Relaxed surfaces of Cu3Si3Sn2P6 (I-43m)

Miller indices refer to the conventional cell with roughly a = 10.0 Å. A slab's termination, or an adsorbate's site, needn't be the most stable one. Unless it was free, the lattice is the bulk crystal's, which may come from another functional.

A (110) slab (12 Cu, 24 P, 12 Si and 8 Sn atoms), relaxed in r2SCAN with the first 23 atoms held:
56
Lattice="8.6819 0 0 -2.894 8.1854 0 0 0 27.1233" pbc="T T F"
P 3.586 2.123 10.818
P 0.807 4.089 10.818
Sn 4.056 5.737 11.382
Si 7.235 1.023 12.457
P 0.807 1.141 12.52
P 6.377 3.11 12.527
P 0.807 7.049 12.527
Si -1.447 7.162 12.457
Cu 3.983 3.322 12.895
Cu 1.805 4.863 12.895
Sn 4.056 0.805 14.229
Cu 1.805 2.552 14.229
Sn -0.593 4.093 14.229
Cu 3.983 5.633 14.229
P 6.377 6.058 14.229
P 3.586 8.032 14.229
Cu 3.983 3.322 15.563
Cu 1.805 4.863 15.563
P 0.807 1.141 15.938
P 6.377 3.11 15.931
P 0.807 7.049 15.931
Si 7.235 1.023 16.001
Si -1.447 7.162 16.001
P 3.904 2.139 6.85
P 0.715 4.394 6.85
Sn 5.416 0.025 7.173
Sn -1.781 5.114 7.173
Cu 1.74 2.461 7.261
Cu 4.769 6.745 7.834
Cu 7.572 0.887 8.735
Cu -1.688 7.434 8.735
Si 4.367 2.976 8.822
P 6.625 3.04 8.798
Si 1.35 5.11 8.822
P 0.658 7.259 8.798
P 3.617 5.115 8.899
Sn 1.189 1.681 9.935
P 6.485 6.175 10.61
P 3.66 8.172 10.61
Si 4.307 0.011 10.686
Si -1.425 4.064 10.686
Sn 3.957 5.596 17.224
P 3.661 2.128 17.616
P 0.787 4.161 17.616
Si 7.22 4.058 17.839
P 6.419 6.149 17.818
P 3.657 8.101 17.818
Si 1.419 8.16 17.839
Sn 1.218 1.723 18.465
Cu 7.375 1.315 19.28
Cu -1.218 7.392 19.28
Si 4.526 3.149 19.41
Si 1.46 5.316 19.41
P 6.69 3.318 19.889
P 3.598 5.089 19.883
P 0.898 7.413 19.889

A (100) slab (18 Cu, 36 P, 18 Si and 12 Sn atoms), relaxed in r2SCAN:
84
Lattice="10.025 0 0 0 10.025 0 0 0 29.3176" pbc="T T F"
Si 5.013 0 7.591
Sn 2.616 1.321 7.61
Sn 7.409 8.704 7.61
P 3.745 3.666 8.172
P 6.28 6.359 8.172
P 8.383 3.213 8.313
P 1.642 6.812 8.313
P 6.739 1.633 8.484
P 3.286 8.392 8.484
Cu 0 0 8.828
Si 7.467 4.936 9.5
Si 2.558 5.089 9.5
Si 5.058 2.616 9.638
Si 4.967 7.409 9.638
Cu 9.845 2.239 9.815
Cu 0.18 7.786 9.815
Cu 7.84 0.121 9.892
Cu 2.185 9.904 9.892
P 1.238 3.732 10.786
P 8.787 6.293 10.786
P 3.741 1.263 10.902
P 6.284 8.762 10.902
P 6.169 3.931 11.08
P 3.856 6.094 11.08
Cu 0 0 11.52
Sn 7.9 2.093 11.661
Sn 2.125 7.932 11.661
Si 0 5.013 12.137
Si 5.013 0 12.246
Sn 2.991 3.041 12.616
Sn 7.034 6.984 12.616
Cu 5.013 5.013 12.817
P 1.202 1.22 13.241
P 8.823 8.805 13.241
P 6.23 1.399 13.506
P 8.657 3.8 13.455
P 1.368 6.225 13.455
P 3.795 8.626 13.506
Si 2.471 0 14.659
Si 7.554 0 14.659
Si 0 2.486 14.659
Cu 5.013 3.108 14.659
Cu 3.047 5.013 14.659
Cu 6.978 5.013 14.659
Cu 5.013 6.917 14.659
Si 0 7.539 14.659
P 3.795 1.399 15.812
P 6.23 8.626 15.812
P 1.368 3.8 15.862
P 8.657 6.225 15.862
P 8.823 1.22 16.077
P 1.202 8.805 16.077
Cu 5.013 5.013 16.501
Sn 7.034 3.041 16.702
Sn 2.991 6.984 16.702
Si 5.013 0 17.072
Si 0 5.013 17.181
Sn 2.125 2.093 17.657
Sn 7.9 7.932 17.657
Cu 0 0 17.797
P 3.856 3.931 18.238
P 6.169 6.094 18.238
P 6.284 1.263 18.415
P 3.741 8.762 18.415
P 8.787 3.732 18.531
P 1.238 6.293 18.531
Cu 2.185 0.121 19.425
Cu 7.84 9.904 19.425
Cu 0.18 2.239 19.503
Cu 9.845 7.786 19.503
Si 4.967 2.616 19.68
Si 5.058 7.409 19.68
Si 2.558 4.936 19.818
Si 7.467 5.089 19.818
Cu 0 0 20.489
P 3.286 1.633 20.834
P 6.739 8.392 20.834
P 1.642 3.213 21.004
P 8.383 6.812 21.004
P 6.28 3.666 21.146
P 3.745 6.359 21.146
Si 5.013 0 21.727
Sn 7.409 1.321 21.707
Sn 2.616 8.704 21.707

A (110) slab (24 Cu, 48 P, 24 Si and 16 Sn atoms), relaxed in r2SCAN with the first 46 atoms held:
112
Lattice="8.6819 0 0 -2.894 16.3708 0 0 0 28.4575" pbc="T T F"
Cu 4.699 3.322 11.56
Cu 6.877 4.863 11.56
Cu -1.089 11.508 11.56
Cu 1.089 13.048 11.56
P 6.48 0.154 12.895
P 0.589 2.127 12.895
Cu 6.877 2.552 12.895
Sn 2.301 4.093 12.895
Cu 4.699 5.633 12.895
Sn 6.95 7.38 12.895
P 0.692 8.339 12.895
P 3.483 10.313 12.895
Cu 1.089 10.737 12.895
Sn 5.195 12.278 12.895
Cu -1.089 13.819 12.895
Sn 1.162 15.566 12.895
Cu 4.699 3.322 14.229
Cu 6.877 4.863 14.229
Cu -1.089 11.508 14.229
Cu 1.089 13.048 14.229
P 3.7 1.137 14.597
P 0.589 5.075 14.597
P 3.7 7.045 14.604
P 6.594 9.322 14.597
P 3.483 13.261 14.597
P -2.087 15.23 14.604
Si 1.447 1.023 14.667
Si 1.447 7.162 14.667
Si 4.341 9.209 14.667
Si 4.341 15.348 14.667
Sn 6.95 2.449 15.742
Sn 1.162 10.634 15.742
P 3.7 4.097 16.306
P 6.48 6.062 16.306
P -2.087 12.282 16.306
P 0.692 14.248 16.306
Si 4.341 0 16.439
Si 1.447 4.093 16.439
Si -1.447 8.185 16.439
Si 4.341 12.278 16.439
P 6.594 0.004 16.572
P 0.692 1.969 16.572
P 0.807 8.189 16.572
P 3.586 10.155 16.572
Sn 4.056 6.542 17.136
Sn -1.732 14.727 17.136
P 5.529 4.467 6.432
P -0.259 12.653 6.432
P 4.068 0.962 7.25
P 0.659 4.722 7.322
P 6.962 9.147 7.25
P 3.553 12.907 7.322
Si 4.629 2.96 7.783
Si -1.159 11.145 7.783
Si 7.162 4.656 7.949
Cu 1.434 6.725 7.898
Si 1.374 12.842 7.949
Cu 4.328 14.91 7.898
Sn 4.138 6.276 8.289
Sn -1.65 14.462 8.289
Si 4.314 0.055 9.262
P 6.562 0.085 9.337
P 0.69 1.888 9.268
Si 1.452 3.984 9.283
Si 7.208 8.241 9.262
P 0.774 8.27 9.337
P 3.584 10.073 9.268
Si 4.346 12.169 9.283
P 3.702 4.033 9.547
P 6.45 6.124 9.54
P -2.086 12.219 9.547
P 0.662 14.309 9.54
Sn 6.976 2.613 9.855
Sn 1.188 10.798 9.855
Si 1.403 0.949 11.142
P 0.64 5.078 11.146
Si 1.522 7.168 11.148
Si 4.297 9.134 11.142
P 3.534 13.263 11.146
Si 4.416 15.353 11.148
P 3.659 1.11 11.18
P 3.74 6.973 11.154
P 6.553 9.296 11.18
P -2.048 15.158 11.154
P 3.607 0.917 18.343
P 6.534 3.037 18.264
Si 4.258 3.075 18.307
P 0.828 5.093 18.342
Si 7.258 5.197 18.306
P 6.501 9.102 18.343
P 0.746 11.223 18.264
Si -1.53 11.26 18.307
P 3.722 13.278 18.342
Si 1.47 13.382 18.306
Cu 1.319 0.884 18.422
Cu 1.622 7.238 18.422
Cu 4.213 9.07 18.422
Cu 4.516 15.424 18.422
Cu 7.73 1.347 19.359
Cu 1.942 9.532 19.359
Cu 3.587 7.206 19.707
Cu -2.201 15.391 19.707
Sn 5.375 0.089 20.115
Sn 1.02 3.149 20.111
Sn -0.413 8.275 20.115
Sn 3.914 11.335 20.111
P 3.595 3.612 20.362
Cu 4.902 5.347 20.435
P 6.975 6 20.362
P 6.489 11.797 20.362
Cu -0.886 13.533 20.435
P 1.187 14.185 20.362

A (211) slab (18 Cu, 36 P, 18 Si and 12 Sn atoms), relaxed in r2SCAN with the first 31 atoms held:
84
Lattice="8.6819 0 0 0 14.1775 0 0 0 27.5695" pbc="T T F"
P 6.377 7.089 11.657
P 6.48 3.411 11.815
P 6.48 10.766 11.815
Cu 4.699 0 12.244
P 0.807 5.387 12.648
P 0.807 8.791 12.648
P 0.589 1.702 12.802
Si 7.235 5.317 12.762
Si 7.235 8.861 12.762
P 0.589 12.475 12.802
Cu 6.877 1.334 13.014
Cu 6.877 12.843 13.014
P 3.586 7.089 13.631
Sn 2.301 0 13.785
P 3.7 3.411 13.781
Si 1.447 3.544 13.785
Si 1.447 10.633 13.785
P 3.7 10.766 13.781
Cu 4.699 1.334 14.555
Sn 1.162 7.089 14.59
Cu 4.699 12.843 14.555
Si 4.341 5.317 14.808
Si 4.341 8.861 14.808
P 6.594 5.38 14.925
P 6.594 8.798 14.925
Cu 6.877 0 15.325
Sn 6.95 2.847 15.429
Sn 6.95 11.33 15.429
P 0.589 0 15.75
P 0.692 3.678 15.908
P 0.692 10.5 15.908
P 3.813 0 7.242
Sn 1.509 2.639 7.357
Sn 1.509 11.539 7.357
P 3.801 3.699 7.544
P 3.801 10.479 7.544
Cu 1.652 0 7.758
P 6.7 5.336 8.431
P 6.7 8.841 8.431
Si 4.387 1.801 8.511
Si 4.387 12.376 8.511
P 6.631 1.743 8.608
P 6.631 12.434 8.608
Cu 4.492 5.334 8.985
Cu 4.492 8.844 8.985
Sn 8.113 7.089 9.626
P 0.634 0 9.724
Si 7.26 3.609 9.665
P 0.844 3.704 9.658
P 0.844 10.473 9.658
Si 7.26 10.569 9.665
Sn 6.848 0 10.455
Cu 1.762 5.725 10.56
Cu 1.762 8.453 10.56
Si 1.487 1.821 10.729
Si 1.487 12.356 10.729
P 3.719 1.678 10.757
P 3.719 12.499 10.757
Sn 4.045 4.21 11.283
Cu 4.041 7.089 11.277
Sn 4.045 9.968 11.283
Cu 7.701 7.089 16.005
P 3.71 1.724 16.736
P 3.71 12.454 16.736
Cu 1.215 5.728 16.786
Cu 1.215 8.45 16.786
Si 1.469 1.792 16.891
P 3.522 5.364 16.941
P 3.522 8.813 16.941
Si 1.469 12.385 16.891
P 6.488 0 17.745
Cu 7.198 5.742 17.864
Cu 7.198 8.436 17.864
P 6.351 3.638 17.995
P 6.351 10.539 17.995
Si 4.074 3.486 18.133
Si 4.074 10.692 18.133
Sn 4.911 7.089 18.334
Si 7.504 1.839 18.478
Si 7.504 12.339 18.478
Sn 3.977 0 18.693
P 0.903 2.159 19.062
P 0.903 12.018 19.062
Cu 1.272 0 19.324

A (111) slab (24 Cu, 48 P, 24 Si and 16 Sn atoms), relaxed in r2SCAN with the first 56 atoms held:
112
Lattice="14.1775 0 0 7.0888 12.2781 0 0 0 24.6739" pbc="T T F"
P 5.387 3.11 10.034
P 8.791 3.11 10.034
P 7.089 6.058 10.034
P 10.766 6.216 10.137
P 17.589 6.216 10.137
P 14.178 12.124 10.137
P 12.475 2.956 10.252
P 15.88 2.956 10.252
P 8.798 9.326 10.252
P 19.557 9.326 10.252
P 10.5 12.274 10.252
P 17.855 12.274 10.252
Cu 12.843 7.415 10.534
Cu 15.512 7.415 10.534
Cu 14.178 9.726 10.534
Sn 14.178 4.898 10.607
Sn 11.33 9.829 10.607
Sn 17.025 9.829 10.607
Si 5.317 1.023 10.892
Si 8.861 1.023 10.892
Si 3.544 4.093 10.892
Si 10.633 4.093 10.892
Si 5.317 7.162 10.892
Si 8.861 7.162 10.892
Cu 1.334 0.77 11.25
Cu 12.843 0.77 11.25
Cu 7.089 10.737 11.25
Sn 7.089 4.093 11.746
P 12.475 7.203 12.928
P 15.88 7.203 12.928
P 14.178 10.151 12.928
P 14.178 3.939 13.031
P 10.5 10.309 13.031
P 17.855 10.309 13.031
P 5.38 1.141 13.146
P 8.798 1.141 13.146
P 3.678 4.089 13.146
P 10.5 4.089 13.146
P 5.387 7.049 13.146
P 8.791 7.049 13.146
Cu 14.178 1.541 13.428
Cu 8.423 11.508 13.428
Cu 19.932 11.508 13.428
Sn 2.847 1.644 13.501
Sn 11.33 1.644 13.501
Sn 7.089 8.991 13.501
Si 12.405 5.116 13.786
Si 15.95 5.116 13.786
Si 10.633 8.185 13.786
Si 17.722 8.185 13.786
Si 12.405 11.255 13.786
Si 15.95 11.255 13.786
Cu 7.089 2.552 14.144
Cu 5.755 4.863 14.144
Cu 8.423 4.863 14.144
Sn 14.178 8.185 14.64
P 3.427 1.978 6.769
P 10.751 1.978 6.769
P 7.089 8.321 6.769
P 12.98 5.07 7.007
P 15.375 5.07 7.007
P 10.881 8.706 7.007
P 17.474 8.706 7.007
P 12.078 10.78 7.007
P 16.277 10.78 7.007
P 14.178 1.883 7.201
P 8.719 11.337 7.201
P 19.636 11.337 7.201
Sn 10.677 6.164 7.531
Sn 17.678 6.164 7.531
Sn 14.178 12.227 7.531
Cu 4.983 2.877 7.948
Cu 9.195 2.877 7.948
Si 12.436 3.031 7.928
Si 15.919 3.031 7.928
Cu 7.089 6.524 7.948
Si 8.843 9.254 7.928
Si 19.512 9.254 7.928
Si 10.585 12.271 7.928
Si 17.77 12.271 7.928
Cu 14.178 6.592 8.458
Cu 12.797 8.982 8.458
Cu 15.558 8.982 8.458
Sn 0 0 8.887
P 14.178 2.003 15.794
P 8.823 11.277 15.794
P 19.532 11.277 15.794
P 3.61 2.085 16.046
P 10.567 2.085 16.046
Cu 5.617 3.243 15.953
Cu 8.561 3.243 15.953
Cu 7.089 5.793 15.953
P 7.089 8.109 16.046
P 12.234 5.159 16.052
P 16.121 5.159 16.052
P 10.585 8.016 16.052
P 17.77 8.016 16.052
P 12.528 11.382 16.052
P 15.827 11.382 16.052
Cu 14.178 6.164 16.355
Cu 12.427 9.196 16.355
Cu 15.928 9.196 16.355
Sn 7.089 1.047 16.782
Si 12.459 3.049 16.759
Si 15.896 3.049 16.759
Sn 4.451 5.615 16.782
Sn 9.726 5.615 16.782
Si 8.87 9.265 16.759
Si 19.485 9.265 16.759
Si 10.589 12.242 16.759
Si 17.767 12.242 16.759
Sn 0 0 17.56

A (110) slab (24 Cu, 48 P, 24 Si and 16 Sn atoms), relaxed in r2SCAN:
112
Lattice="8.6819 0 0 -2.894 16.3708 0 0 0 28.4575" pbc="T T F"
P 6.725 6.023 6.786
Sn 4.527 11.195 7.232
Sn -0.405 8.02 7.323
P 2.816 4.299 7.38
Cu 4.559 5.747 7.377
Cu 1.774 9.674 8.069
Si 1.296 13.558 8.538
P 3.725 0.876 8.56
Si 7.39 5.065 8.629
P 6.42 3.029 8.719
P 1.164 5.194 8.741
P 3.606 13.198 8.683
Si 4.102 3.087 8.849
Cu 1.804 7.379 8.837
Cu 4.041 8.953 8.813
P 6.37 9.096 8.834
Si -1.767 11.289 8.805
P 0.538 11.398 8.788
Cu 4.56 15.145 9.142
Cu 1.609 0.859 9.179
Sn 4.173 6.488 9.953
Sn -1.683 14.696 9.989
Si 4.272 0.044 10.551
P 6.52 0.099 10.643
P 0.602 2.139 10.639
Si 1.53 4.181 10.718
P 6.66 5.993 10.683
Si 7.201 8.161 10.698
P 0.747 8.331 10.658
P 3.493 10.251 10.656
Si 4.28 12.35 10.653
P 0.764 14.253 10.691
P 6.513 12.264 10.812
P 3.737 4.071 10.87
Sn 6.817 2.593 11.249
Sn 1.02 10.823 11.313
Si 1.387 1.076 12.466
P 3.637 1.125 12.471
P 0.629 5.165 12.526
P 3.741 7.076 12.504
Si 1.491 7.235 12.476
Si 4.29 9.25 12.488
P 6.539 9.322 12.518
P 3.459 13.332 12.513
P -2.114 15.274 12.5
Si 4.316 15.411 12.479
Cu 6.927 4.92 12.822
Cu 1.081 13.148 12.822
Cu 4.669 3.295 12.878
Cu -1.194 11.527 12.874
P 6.441 0.202 14.229
P 0.561 2.187 14.229
Cu 6.865 2.58 14.229
Sn 2.324 4.13 14.229
Cu 4.713 5.697 14.229
Sn 6.954 7.391 14.229
P 0.706 8.401 14.229
P 3.438 10.362 14.229
Cu 1.053 10.802 14.229
Sn 5.152 12.329 14.229
Cu -1.159 13.916 14.229
Sn 1.115 15.597 14.229
Cu 4.669 3.295 15.58
Cu 6.927 4.92 15.636
Cu -1.194 11.527 15.583
Cu 1.081 13.148 15.635
P 0.629 5.165 15.932
P 6.539 9.322 15.94
P 3.459 13.332 15.945
Si 1.387 1.076 15.992
P 3.637 1.125 15.987
P 3.741 7.076 15.953
Si 1.491 7.235 15.982
Si 4.29 9.25 15.97
P -2.114 15.274 15.957
Si 4.316 15.411 15.979
Sn 1.02 10.823 17.144
Sn 6.817 2.593 17.209
P 3.737 4.071 17.588
P 6.513 12.264 17.645
Si 1.53 4.181 17.739
P 6.52 0.099 17.815
P 0.602 2.139 17.818
P 6.66 5.993 17.775
Si 7.201 8.161 17.759
P 0.747 8.331 17.799
P 3.493 10.251 17.801
Si 4.28 12.35 17.804
P 0.764 14.253 17.767
Si 4.272 0.044 17.907
Sn 4.173 6.488 18.505
Sn -1.683 14.696 18.468
Cu 1.609 0.859 19.278
Cu 4.56 15.145 19.316
Si 4.102 3.087 19.609
Cu 1.804 7.379 19.621
Cu 4.041 8.953 19.644
P 6.37 9.096 19.624
P 6.42 3.029 19.739
P 1.164 5.194 19.717
Si -1.767 11.289 19.653
P 0.538 11.398 19.669
Si 7.39 5.065 19.828
P 3.606 13.198 19.774
P 3.725 0.876 19.897
Si 1.296 13.558 19.92
Cu 1.774 9.674 20.388
P 2.816 4.299 21.077
Cu 4.559 5.747 21.081
Sn -0.405 8.02 21.134
Sn 4.527 11.195 21.226
P 6.725 6.023 21.671
